Relaxed point defects in MgTa2N4 (Cmcm)

Each is one defect in a periodic cell, named by the atoms that it adds and removes. Nearby atoms may have rearranged, and its site needn't be the most stable one. Unless it was free, the lattice is the bulk crystal's, which may come from another functional.

One interstitial Ni atom (Mg14N56NiTa28, charge +4, atomic moments summing to 1.7 μB), loosely relaxed in r2SCAN:
99
Lattice="0 -9.8923 0 0 0 10.4172 -10.5587 -4.9461 0" pbc="T T T"
Ta -5.922 -6.262 0.583
Ta -9.153 -6.237 0.567
Ta -10.53 -11.214 0.84
Ta -7.534 -11.179 0.845
Ta -4.539 -11.2 0.839
Ta -2.957 -6.234 0.837
Ta -1.558 -1.309 0.843
N -7.527 -7.587 1.138
N -9.037 -12.508 1.179
N -6.038 -12.501 1.181
N -1.498 -7.557 1.176
N -10.555 -7.532 1.16
N -4.513 -7.535 1.151
N -3.024 -2.611 1.179
Mg -9.119 -8.794 2.547
Mg -3.005 -8.774 2.542
Mg -10.543 -13.727 2.625
N -7.545 -10.284 2.588
N -4.511 -10.302 2.589
N -1.493 -10.29 2.589
Ni -7.542 -6.45 2.585
N -9.009 -5.393 2.6
N -6.071 -5.385 2.573
N -0.013 -5.359 2.588
N -3.031 -5.345 2.586
Mg -4.547 -3.832 2.577
Mg -1.525 -3.83 2.606
Mg -7.547 -3.717 2.573
Mg -5.976 -8.806 2.698
N -9.052 -12.505 3.994
N -6.049 -12.501 4.003
N -7.574 -7.589 4.023
N -1.509 -7.555 3.995
N -4.541 -7.526 4.016
N -3.032 -2.61 3.995
N -0.015 -2.588 4.021
Ta -10.536 -11.201 4.342
Ta -7.548 -11.189 4.332
Ta -4.54 -11.205 4.341
Ta -2.964 -6.253 4.335
Ta -1.557 -1.299 4.337
Ta -9.152 -6.261 4.606
Ta -5.93 -6.221 4.6
N -9.057 -9.895 5.203
N -6.052 -9.873 5.165
N -3.03 -9.886 5.205
N -0.009 -9.889 5.207
N -4.534 -4.936 5.204
N -1.512 -4.937 5.189
N -7.548 -4.931 5.264
Ta -7.545 -8.652 6.032
Ta -4.484 -8.614 6.029
Ta -0.052 -3.678 6.034
Ta -9.042 -13.49 6.067
Ta -1.496 -8.566 6.056
Ta -6.057 -3.572 6.071
Ta -3.032 -3.615 6.054
N -7.55 -12.191 6.403
N -9.048 -7.286 6.395
N -6.06 -7.277 6.385
N -3.024 -7.282 6.387
N -0.009 -7.263 6.387
N -4.521 -2.307 6.389
N -1.513 -2.336 6.393
Mg -9.059 -10.986 7.779
Mg -3.006 -10.992 7.78
N -10.556 -9.477 7.8
N -7.537 -9.477 7.797
N -4.527 -9.47 7.792
N -1.499 -9.475 7.8
Mg -4.509 -6.058 7.814
Mg -1.518 -6.05 7.802
Mg -7.537 -6.032 7.79
N -9.066 -4.519 7.798
N -6.017 -4.516 7.796
N -3.024 -4.529 7.794
Mg -0.016 -1.119 7.802
Mg -6.011 -10.986 7.854
N -10.553 -12.203 9.208
N -7.53 -12.193 9.191
N -9.026 -7.282 9.21
N -6.029 -7.283 9.195
N -3.005 -7.282 9.195
N -4.514 -2.311 9.206
N -1.495 -2.334 9.209
Ta -9.02 -13.474 9.525
Ta -1.484 -8.559 9.539
Ta -6.041 -3.603 9.531
Ta -3.025 -3.609 9.535
Ta -7.52 -8.645 9.571
Ta -4.464 -8.616 9.56
Ta -0.037 -3.686 9.567
N -7.537 -4.928 10.333
N -9.04 -9.885 10.407
N -6.035 -9.904 10.38
N -3.015 -9.88 10.404
N -10.551 -4.944 10.386
N -4.518 -4.944 10.38
N -1.5 -4.937 10.397

One interstitial Ni atom (Mg14N56NiTa28, charge +1, atomic moments summing to 0.9 μB), loosely relaxed in r2SCAN:
99
Lattice="0 -9.8923 0 0 0 10.4172 -10.5587 -4.9461 0" pbc="T T T"
Ta -9.109 -6.238 0.7
Ta -5.994 -6.249 0.709
Ta -10.557 -11.203 0.841
Ta -7.548 -11.177 0.84
Ta -4.538 -11.196 0.838
Ta -3.003 -6.248 0.848
Ta -1.534 -1.31 0.848
N -7.53 -7.65 1.074
N -9.044 -12.496 1.19
N -6.04 -12.494 1.188
N -4.528 -7.551 1.176
N -1.51 -7.558 1.191
N -10.553 -7.549 1.18
N -3.018 -2.611 1.193
Mg -10.537 -13.722 2.612
N -7.545 -10.286 2.6
N -4.504 -10.308 2.6
N -1.49 -10.296 2.601
Mg -9.125 -8.814 2.608
Mg -5.97 -8.817 2.6
Mg -2.997 -8.776 2.592
Ni -7.545 -6.557 2.596
N -3.036 -5.351 2.601
N -0.024 -5.364 2.601
N -9.036 -5.344 2.609
N -6.053 -5.34 2.594
Mg -4.553 -3.828 2.589
Mg -1.534 -3.831 2.61
Mg -7.545 -3.747 2.604
N -9.047 -12.491 4.011
N -6.044 -12.488 4.012
N -1.511 -7.555 4.006
N -4.534 -7.545 4.019
N -3.019 -2.608 4.009
N -0.002 -2.601 4.023
N -7.559 -7.642 4.127
Ta -10.544 -11.199 4.368
Ta -7.535 -11.172 4.368
Ta -4.524 -11.199 4.367
Ta -2.984 -6.253 4.36
Ta -1.516 -1.306 4.358
Ta -9.082 -6.243 4.5
Ta -5.968 -6.24 4.497
N -9.067 -9.896 5.217
N -6.028 -9.894 5.215
N -3.017 -9.889 5.205
N -0.011 -9.889 5.231
N -4.529 -4.942 5.215
N -1.518 -4.945 5.202
N -7.548 -4.941 5.266
Ta -9.044 -13.508 6.064
Ta -7.533 -8.586 6.062
Ta -4.497 -8.604 6.054
Ta -1.498 -8.59 6.056
Ta -0.013 -3.656 6.052
Ta -6.038 -3.613 6.063
Ta -3.016 -3.635 6.054
N -7.541 -12.213 6.407
N -9.066 -7.282 6.432
N -6.021 -7.28 6.421
N -3.013 -7.286 6.4
N -0.006 -7.275 6.401
N -4.518 -2.329 6.4
N -1.512 -2.339 6.401
Mg -9.051 -10.989 7.814
Mg -6.023 -10.991 7.819
Mg -3.002 -11.014 7.817
N -7.538 -9.498 7.81
N -4.512 -9.491 7.809
N -1.504 -9.485 7.812
Mg -10.555 -6.066 7.796
Mg -4.524 -6.066 7.818
Mg -1.516 -6.069 7.804
Mg -7.539 -6.03 7.817
N -9.058 -4.521 7.811
N -6.023 -4.521 7.809
N -3.019 -4.54 7.807
N -0.01 -4.544 7.81
N -7.538 -12.211 9.212
N -9.058 -7.277 9.201
N -6.012 -7.278 9.188
N -3.008 -7.284 9.214
N -0.003 -7.272 9.218
N -4.515 -2.327 9.215
N -1.508 -2.335 9.218
Ta -9.045 -13.501 9.553
Ta -7.543 -8.584 9.56
Ta -4.504 -8.596 9.561
Ta -1.504 -8.581 9.562
Ta -0.025 -3.656 9.564
Ta -6.039 -3.614 9.556
Ta -3.024 -3.636 9.559
N -7.538 -4.944 10.349
N -9.057 -9.898 10.399
N -6.018 -9.899 10.4
N -3.007 -9.892 10.415
N -10.556 -4.945 10.398
N -4.513 -4.943 10.393
N -1.508 -4.946 10.414

One interstitial Ni atom (Mg14N56NiTa28, charge +3, atomic moments summing to 2.5 μB), loosely relaxed in r2SCAN:
99
Lattice="0 -9.8923 0 0 0 10.4172 -10.5587 -4.9461 0" pbc="T T T"
Ta -9.148 -6.256 0.611
Ta -5.939 -6.252 0.617
Ta -10.54 -11.209 0.85
Ta -4.545 -11.203 0.847
Ta -7.545 -11.179 0.853
Ta -2.968 -6.25 0.852
Ta -1.562 -1.309 0.852
N -7.547 -7.592 1.13
N -9.043 -12.507 1.192
N -6.045 -12.502 1.19
N -1.503 -7.563 1.191
N -4.524 -7.541 1.169
N -3.03 -2.617 1.193
N -0.009 -2.595 1.171
Mg -10.543 -13.737 2.603
N -7.544 -10.283 2.601
N -4.512 -10.306 2.6
N -1.5 -10.297 2.6
Mg -9.118 -8.797 2.618
Mg -5.972 -8.802 2.61
Mg -3.005 -8.778 2.596
Ni -7.545 -6.455 2.601
N -9.033 -5.389 2.598
N -6.05 -5.384 2.599
N -3.025 -5.351 2.601
N -0.013 -5.363 2.601
Mg -4.543 -3.841 2.591
Mg -1.523 -3.833 2.601
Mg -7.544 -3.73 2.603
N -9.042 -12.505 4.009
N -6.044 -12.499 4.013
N -1.503 -7.562 4.009
N -4.524 -7.538 4.029
N -3.026 -2.617 4.007
N -0.004 -2.594 4.028
N -7.546 -7.593 4.071
Ta -10.534 -11.211 4.355
Ta -7.538 -11.177 4.351
Ta -4.535 -11.206 4.355
Ta -2.961 -6.251 4.353
Ta -1.551 -1.309 4.35
Ta -9.138 -6.257 4.601
Ta -5.936 -6.249 4.577
N -9.053 -9.892 5.205
N -6.037 -9.891 5.203
N -3.019 -9.891 5.207
N -4.525 -4.948 5.224
N -1.507 -4.944 5.205
N -0.001 -0.004 5.22
N -7.543 -4.929 5.271
Ta -7.53 -8.625 6.045
Ta -4.479 -8.617 6.048
Ta -0.038 -3.683 6.047
Ta -9.028 -13.489 6.076
Ta -1.493 -8.575 6.065
Ta -6.048 -3.598 6.075
Ta -3.025 -3.624 6.065
N -7.538 -12.198 6.415
N -9.048 -7.286 6.409
N -6.029 -7.284 6.411
N -3.011 -7.288 6.403
N -0.002 -7.27 6.398
N -4.516 -2.32 6.399
N -1.506 -2.342 6.401
Mg -9.054 -10.989 7.819
Mg -6.018 -10.991 7.819
Mg -3.005 -11.005 7.813
N -7.539 -9.479 7.81
N -4.521 -9.483 7.808
N -1.499 -9.486 7.809
Mg -4.515 -6.066 7.803
Mg -1.517 -6.061 7.812
Mg -7.537 -6.034 7.823
N -9.065 -4.524 7.809
N -6.018 -4.521 7.809
N -3.024 -4.538 7.809
N -0.002 -4.542 7.81
Mg -0.009 -1.127 7.811
N -7.542 -12.197 9.205
N -9.05 -7.288 9.211
N -6.032 -7.286 9.208
N -3.012 -7.287 9.213
N -0.003 -7.269 9.22
N -4.52 -2.321 9.218
N -1.51 -2.342 9.218
Ta -9.033 -13.494 9.542
Ta -6.056 -3.6 9.544
Ta -7.537 -8.629 9.578
Ta -4.481 -8.616 9.569
Ta -1.497 -8.574 9.552
Ta -0.043 -3.681 9.573
Ta -3.033 -3.625 9.552
N -7.541 -4.936 10.34
N -9.05 -9.897 10.407
N -6.036 -9.896 10.41
N -3.019 -9.891 10.41
N -4.525 -4.947 10.4
N -1.507 -4.947 10.412
N 0 -0.004 10.395
